Relaxed structures: I41/amd Mo2N(001) on F-43m TmNiSb(100)

2 cells of Mo2N(001) on 2 of TmNiSb(100), with [1-10] along [001]; the film is strained by +3.6% and +3.6% in the plane and −3.2% along its normal. The learned potential PET-MAD placed the film on the substrate, for up to three pairs of terminations. DFT then relaxed up to 6 Å on each side of the interface, with the rest of the substrate held and the rest of the film rigid, and the same atoms of each slab alone.

The interface (24 Mo, 12 N, 16 Ni, 16 Sb and 16 Tm atoms), relaxed in r2SCAN+rVV10:
84
Lattice="4.4076 4.4076 0 -4.4076 4.4076 0 0 0 50.4" pbc="T T F"
Ni 0.001 6.614 7.447
Sb -0.003 4.422 8.64
Sb -0.002 8.805 8.638
Tm -2.122 2.207 8.667
Tm 2.119 2.208 8.667
Ni -2.203 4.411 10.256
Ni 2.203 4.41 10.256
Sb -2.198 2.204 11.825
Sb 2.193 2.205 11.825
Tm -0.001 4.415 11.829
Tm -0.001 8.809 11.828
Ni 0 2.204 13.419
Ni 0 6.611 13.419
Sb 0 0 14.978
Tm -2.204 2.204 14.978
Tm 2.204 2.204 14.978
Sb 0 4.408 14.978
Ni -2.204 4.408 16.536
Ni 2.204 4.408 16.536
Tm 0 0 18.094
Sb -2.204 2.204 18.094
Sb 2.204 2.204 18.094
Tm 0 4.408 18.094
Ni 0 2.204 19.653
Ni 0 6.611 19.653
Sb 0 0 21.211
Tm -2.204 2.204 21.211
Tm 2.204 2.204 21.211
Sb 0 4.408 21.211
Ni -2.204 4.408 22.769
Ni 2.204 4.408 22.769
Tm 0 0 24.328
Sb -2.204 2.204 24.328
Sb 2.204 2.204 24.328
Tm 0 4.408 24.328
Ni 0 2.204 25.886
Ni 0 6.611 25.886
Tm -2.201 2.206 27.372
Sb -0.003 0.021 27.462
Sb -0.002 4.392 27.467
Tm -2.199 6.614 27.468
Ni -2.211 4.433 28.975
Ni 2.194 4.388 28.982
Sb 1.817 6.614 30.27
Tm 0.024 0.285 30.689
Tm 0.012 4.139 30.713
Sb -1.922 6.625 30.715
Ni -1.491 2.255 32.363
Mo 0.287 6.604 32.679
N -3.88 4.415 32.958
N 0.536 4.393 32.978
Mo 0.826 2.181 33.092
Mo 2.718 4.275 33.201
Mo -1.712 4.598 33.263
N 0.528 6.719 34.821
Mo -1.736 2.122 34.876
Mo -1.517 6.723 34.904
Mo 0.546 4.504 35.034
Mo -3.957 4.573 35.023
N 0.375 2.324 35.058
Mo -1.657 4.515 36.731
Mo 2.657 4.494 36.761
N -1.75 2.383 36.946
N -1.756 6.763 36.947
Mo 0.542 6.733 36.963
Mo 0.483 2.414 37.056
Mo -3.895 4.561 38.636
Mo 0.513 4.561 38.636
N -1.707 4.462 38.816
N 2.701 4.462 38.816
Mo -1.7 2.306 38.972
Mo -1.7 6.714 38.972
Mo 0.452 2.314 40.717
N -3.953 4.469 40.658
N 0.455 4.469 40.658
Mo 0.452 6.722 40.717
Mo -1.68 4.559 40.889
Mo 2.728 4.559 40.889
Mo -1.724 2.316 42.481
Mo -1.724 6.724 42.481
Mo -3.769 4.591 42.597
Mo 0.638 4.591 42.597
N 0.443 2.355 42.829
N 0.443 6.762 42.829

The slab of F-43m TmNiSb(100) alone (16 Ni, 16 Sb and 16 Tm atoms), relaxed in r2SCAN+rVV10:
48
Lattice="4.4076 4.4076 0 -4.4076 4.4076 0 0 0 38.4" pbc="T T F"
Ni 0.001 6.614 6.992
Tm -2.122 2.207 8.212
Tm 2.119 2.208 8.212
Sb -0.003 4.422 8.185
Sb -0.002 8.805 8.183
Ni -2.203 4.411 9.8
Ni 2.203 4.41 9.801
Sb -2.198 2.204 11.37
Sb 2.193 2.205 11.37
Tm -0.001 4.415 11.374
Tm -0.001 8.809 11.373
Ni 0 2.204 12.964
Ni 0 6.611 12.964
Sb 0 0 14.523
Tm -2.204 2.204 14.523
Tm 2.204 2.204 14.523
Sb 0 4.408 14.523
Ni -2.204 4.408 16.081
Ni 2.204 4.408 16.081
Tm 0 0 17.639
Sb -2.204 2.204 17.639
Sb 2.204 2.204 17.639
Tm 0 4.408 17.639
Ni 0 2.204 19.198
Ni 0 6.611 19.198
Sb 0 0 20.756
Tm -2.204 2.204 20.756
Tm 2.204 2.204 20.756
Sb 0 4.408 20.756
Ni -2.204 4.408 22.314
Ni 2.204 4.408 22.314
Tm 0 0 23.872
Sb -2.204 2.204 23.872
Sb 2.204 2.204 23.872
Tm 0 4.408 23.872
Ni 0 2.204 25.431
Ni 0 6.611 25.431
Tm -2.193 2.204 26.991
Tm 2.193 2.204 26.991
Sb 0 4.416 26.979
Sb 0 8.806 26.979
Ni -2.204 4.407 28.507
Ni 2.203 4.407 28.507
Tm 0 4.478 30.06
Sb -2.189 6.611 30.144
Sb 2.188 6.611 30.144
Tm 0 8.744 30.061
Ni -0.001 2.203 31.228

The strained slab of I41/amd Mo2N(001) alone (24 Mo and 12 N atoms), relaxed in r2SCAN+rVV10:
36
Lattice="4.4076 4.4076 0 -4.4076 4.4076 0 0 0 23.04" pbc="T T F"
N -3.887 4.631 6.542
N 0.521 4.631 6.542
Mo 0.55 2.414 6.766
Mo 0.55 6.822 6.766
Mo -1.691 4.672 6.912
Mo 2.717 4.672 6.912
Mo -1.675 2.468 8.464
Mo -1.675 6.876 8.464
N 0.487 2.533 8.725
Mo -3.918 4.643 8.651
Mo 0.489 4.643 8.651
N 0.487 6.94 8.725
Mo -1.704 4.67 10.393
Mo 2.704 4.67 10.393
N -1.702 2.456 10.557
N -1.702 6.863 10.557
Mo 0.521 2.411 10.754
Mo 0.521 6.818 10.754
Mo -3.883 4.646 12.283
Mo 0.524 4.646 12.283
N -1.695 4.547 12.463
N 2.712 4.547 12.463
Mo -1.689 2.392 12.62
Mo -1.689 6.799 12.62
N -3.941 4.554 14.306
N 0.466 4.554 14.306
Mo 0.464 2.399 14.365
Mo 0.464 6.807 14.365
Mo -1.668 4.644 14.536
Mo 2.739 4.644 14.536
Mo -1.713 2.401 16.129
Mo -1.713 6.809 16.129
Mo -3.758 4.676 16.245
Mo 0.65 4.676 16.245
N 0.455 2.44 16.476
N 0.454 6.848 16.476
